Relaxed structures: I4/m CsAgO(100) on Pnma SrCaGe(101)

2 cells of CsAgO(100) on 2 of SrCaGe(101), with [010] along [010]; the film is strained by −0.9% and −2.7% in the plane and +1.9% along its normal. The learned potential PET-MAD placed the film on the substrate, for up to three pairs of terminations. DFT then relaxed up to 6 Å on each side of the interface, with the rest of the substrate held and the rest of the film rigid, and the same atoms of each slab alone.

The interface (32 Ag, 32 Ca, 32 Cs, 32 Ge, 32 O and 32 Sr atoms), relaxed in r2SCAN+rVV10:
192
Lattice="9.8453 0 0 0 12.1871 0 0 0 60.48" pbc="T T F"
Sr 3.701 10.881 7.451
Sr 8.624 10.881 7.451
Ge 1.232 0.916 7.939
Ge 6.155 0.916 7.939
Sr 1.228 4.001 7.946
Sr 6.151 4.001 7.946
Ca 3.688 7.086 8.269
Ca 8.61 7.086 8.269
Ge 1.225 8.584 8.834
Ge 6.147 8.584 8.834
Ca 3.694 1.687 9.279
Ca 8.617 1.687 9.279
Ca 1.236 11.292 10.198
Ca 6.158 11.292 10.198
Ge 3.69 4.643 10.254
Ge 8.613 4.643 10.254
Ca 1.23 6.311 10.905
Ca 6.153 6.311 10.905
Sr 3.693 8.887 11.477
Sr 8.616 8.887 11.477
Sr 1.232 2.481 11.687
Sr 6.154 2.481 11.687
Ge 3.694 12.121 11.806
Ge 8.617 12.121 11.806
Sr 3.692 5.256 13.609
Sr 8.615 5.256 13.609
Ge 1.231 7.857 13.629
Ge 6.153 7.857 13.629
Sr 1.231 11.118 13.87
Sr 6.153 11.118 13.87
Ca 3.692 1.522 14.339
Ca 8.615 1.522 14.339
Ge 1.231 3.21 14.912
Ge 6.153 3.21 14.912
Ca 3.692 8.628 15.237
Ca 8.615 8.628 15.237
Ca 1.231 6.03 16.126
Ca 6.153 6.03 16.126
Ge 3.692 11.447 16.45
Ge 8.615 11.447 16.45
Ca 1.231 0.948 17.024
Ca 6.153 0.948 17.024
Sr 3.692 3.54 17.493
Sr 8.615 3.54 17.493
Ge 3.692 6.8 17.734
Ge 8.615 6.8 17.734
Sr 1.231 9.402 17.754
Sr 6.153 9.402 17.754
Ge 1.231 2.489 19.679
Ge 6.153 2.489 19.679
Sr 3.692 12.074 19.659
Sr 8.615 12.074 19.659
Sr 1.231 5.749 19.92
Sr 6.153 5.749 19.92
Ca 3.692 8.34 20.389
Ca 8.615 8.34 20.389
Ge 1.231 10.028 20.963
Ge 6.153 10.028 20.963
Ca 3.692 3.259 21.287
Ca 8.615 3.259 21.287
Ca 1.231 0.661 22.176
Ca 6.153 0.661 22.176
Ge 3.692 6.078 22.501
Ge 8.615 6.078 22.501
Ca 1.231 7.766 23.074
Ca 6.153 7.766 23.074
Sr 3.692 10.358 23.544
Sr 8.615 10.358 23.544
Ge 3.692 1.431 23.784
Ge 8.615 1.431 23.784
Sr 1.231 4.033 23.804
Sr 6.153 4.033 23.804
Ge 6.153 9.302 25.64
Sr 3.729 6.759 25.717
Sr 8.577 6.76 25.717
Ge 1.23 9.408 25.664
Sr 6.153 0.394 25.936
Sr 1.231 0.401 25.963
Ca 3.704 2.964 26.466
Ca 8.602 2.963 26.466
Ge 1.231 4.678 26.969
Ge 6.153 4.569 27.142
Ca 3.812 10.124 27.312
Ca 8.494 10.124 27.312
Ca 1.23 7.58 28.043
Ca 6.152 7.388 28.281
Ge 3.65 0.744 28.624
Ge 8.657 0.745 28.623
Ca 6.154 2.184 29.143
Ca 1.231 2.485 29.133
Sr 3.423 5.098 29.474
Sr 8.879 5.097 29.471
Ge 3.682 8.232 29.577
Ge 8.623 8.231 29.574
Sr 1.23 10.71 29.585
Sr 6.152 10.435 30.238
O 1.232 4.161 30.829
O 1.22 10.68 31.819
Cs 1.226 7.642 32.096
Cs 1.222 1.205 32.252
Ag 2.642 4.279 32.458
Ag 9.663 4.281 32.454
Ag 2.875 10.495 32.984
Ag 9.406 10.496 32.979
O 3.959 4.32 33.996
O 8.341 4.324 33.989
Cs 4.358 7.42 34.078
Cs 7.951 7.416 34.093
Cs 4.353 1.259 34.227
Cs 7.961 1.27 34.248
O 4.251 10.419 34.464
O 8.029 10.422 34.458
Ag 2.605 4.328 35.51
Ag 9.691 4.331 35.507
Ag 2.691 10.426 35.791
Ag 9.586 10.428 35.788
Cs 6.148 4.372 35.924
O 6.15 1.343 36.393
O 6.15 7.339 36.387
Cs 6.143 10.404 36.482
O 1.222 4.332 37.023
O 1.214 10.435 37.199
Cs 1.221 1.302 37.318
Cs 1.221 7.367 37.292
Ag 4.724 1.288 37.859
Ag 7.57 1.287 37.866
Ag 4.724 7.381 37.859
Ag 7.57 7.381 37.866
O 3.305 1.282 39.328
O 8.983 1.284 39.341
Cs 3.162 4.339 39.33
Cs 9.121 4.325 39.34
O 3.305 7.376 39.328
O 8.983 7.378 39.341
Cs 3.162 10.432 39.33
Cs 9.121 10.418 39.34
Ag 4.713 1.288 40.807
Ag 7.563 1.275 40.81
Ag 4.713 7.381 40.807
Ag 7.563 7.368 40.81
Cs 1.221 1.289 41.388
Cs 1.221 7.383 41.388
O 1.229 4.337 41.548
O 1.229 10.431 41.548
O 6.135 1.278 42.275
O 6.135 7.372 42.275
Cs 6.138 4.327 42.439
Cs 6.138 10.42 42.439
Ag 2.647 4.334 43.022
Ag 9.647 4.335 43.014
Ag 2.647 10.428 43.022
Ag 9.647 10.428 43.014
Cs 4.199 1.278 44.495
Cs 8.085 1.292 44.485
O 4.061 4.331 44.496
O 8.228 4.329 44.484
Cs 4.199 7.372 44.495
Cs 8.085 7.385 44.485
O 4.061 10.424 44.496
O 8.228 10.423 44.484
Ag 2.641 4.321 45.965
Ag 9.636 4.334 45.962
Ag 2.641 10.415 45.965
Ag 9.636 10.428 45.962
Cs 6.144 4.336 46.543
Cs 6.144 10.43 46.543
O 6.142 1.292 46.654
O 6.142 7.386 46.654
O 1.212 4.329 47.445
O 1.212 10.422 47.445
Cs 1.22 1.279 47.64
Cs 1.22 7.372 47.64
Ag 4.716 1.29 48.12
Ag 7.57 1.286 48.114
Ag 4.716 7.383 48.12
Ag 7.57 7.379 48.114
O 3.306 1.278 49.581
O 8.982 1.277 49.572
Cs 3.129 4.333 49.62
Cs 9.152 4.322 49.621
O 3.306 7.372 49.581
O 8.982 7.37 49.572
Cs 3.129 10.427 49.62
Cs 9.152 10.416 49.621
Ag 4.693 1.284 51.069
Ag 7.597 1.281 51.066
Ag 4.693 7.378 51.069
Ag 7.597 7.374 51.066
O 6.146 1.287 52.49
O 6.146 7.38 52.49
Cs 6.137 4.331 52.984
Cs 6.137 10.425 52.984

The strained slab of I4/m CsAgO(100) alone (32 Ag, 32 Cs and 32 O atoms), relaxed in r2SCAN+rVV10:
96
Lattice="9.8453 0 0 0 12.1871 0 0 0 35.84" pbc="T T F"
Cs 1.22 1.341 6.885
Cs 1.217 7.435 6.881
O 1.218 4.456 7.309
O 1.222 10.546 7.307
Ag 2.64 4.387 8.767
Ag 9.638 4.384 8.764
Ag 2.644 10.477 8.766
Ag 9.642 10.479 8.762
O 8.246 4.327 10.249
O 8.25 10.422 10.247
Cs 4.205 1.302 10.268
Cs 8.077 1.3 10.265
O 4.031 4.331 10.254
Cs 4.219 7.395 10.26
Cs 8.09 7.394 10.272
O 4.034 10.421 10.254
Ag 2.626 4.342 11.724
Ag 9.649 4.338 11.722
Ag 2.628 10.432 11.723
Ag 9.652 10.434 11.72
Cs 6.141 4.346 12.169
Cs 6.143 10.44 12.168
O 6.147 1.3 12.416
O 6.147 7.393 12.416
O 1.213 4.346 13.206
O 1.214 10.44 13.205
Cs 1.216 1.295 13.348
Cs 1.217 7.389 13.348
Ag 4.72 1.298 13.893
Ag 7.566 1.298 13.9
Ag 4.72 7.392 13.893
Ag 7.566 7.391 13.9
O 3.302 1.293 15.363
O 8.98 1.295 15.375
Cs 3.158 4.349 15.364
Cs 9.118 4.335 15.374
O 3.302 7.386 15.363
O 8.98 7.388 15.375
Cs 3.158 10.443 15.364
Cs 9.118 10.429 15.374
Ag 4.71 1.298 16.841
Ag 7.56 1.285 16.844
Ag 4.71 7.391 16.841
Ag 7.56 7.379 16.844
Cs 1.217 1.3 17.422
Cs 1.217 7.393 17.422
O 1.225 4.347 17.582
O 1.225 10.441 17.582
O 6.132 1.288 18.309
O 6.132 7.382 18.309
Cs 6.135 4.337 18.473
Cs 6.135 10.431 18.473
Ag 9.643 4.345 19.048
Ag 9.643 10.438 19.048
Ag 2.643 4.345 19.056
Ag 2.643 10.438 19.056
Cs 4.195 1.289 20.529
Cs 8.081 1.302 20.519
O 4.057 4.341 20.53
O 8.225 4.34 20.518
Cs 4.195 7.382 20.529
Cs 8.081 7.396 20.519
O 4.057 10.435 20.53
O 8.225 10.433 20.518
Ag 2.637 4.332 21.999
Ag 9.632 4.345 21.996
Ag 2.637 10.425 21.999
Ag 9.632 10.438 21.996
Cs 6.14 4.346 22.577
Cs 6.14 10.44 22.577
O 6.138 1.303 22.689
O 6.138 7.396 22.689
O 1.209 4.339 23.479
O 1.209 10.432 23.479
Cs 1.216 1.289 23.674
Cs 1.216 7.383 23.674
Ag 7.567 1.296 24.148
Ag 7.567 7.39 24.148
Ag 4.713 1.3 24.154
Ag 4.713 7.394 24.154
O 3.302 1.289 25.616
O 8.978 1.287 25.607
O 3.302 7.383 25.616
O 8.978 7.381 25.607
Cs 3.126 4.343 25.654
Cs 9.149 4.332 25.655
Cs 3.126 10.437 25.654
Cs 9.149 10.426 25.655
Ag 4.69 1.295 27.103
Ag 7.593 1.291 27.1
Ag 4.69 7.388 27.103
Ag 7.593 7.385 27.1
O 6.142 1.297 28.524
O 6.142 7.391 28.524
Cs 6.133 4.341 29.018
Cs 6.133 10.435 29.018
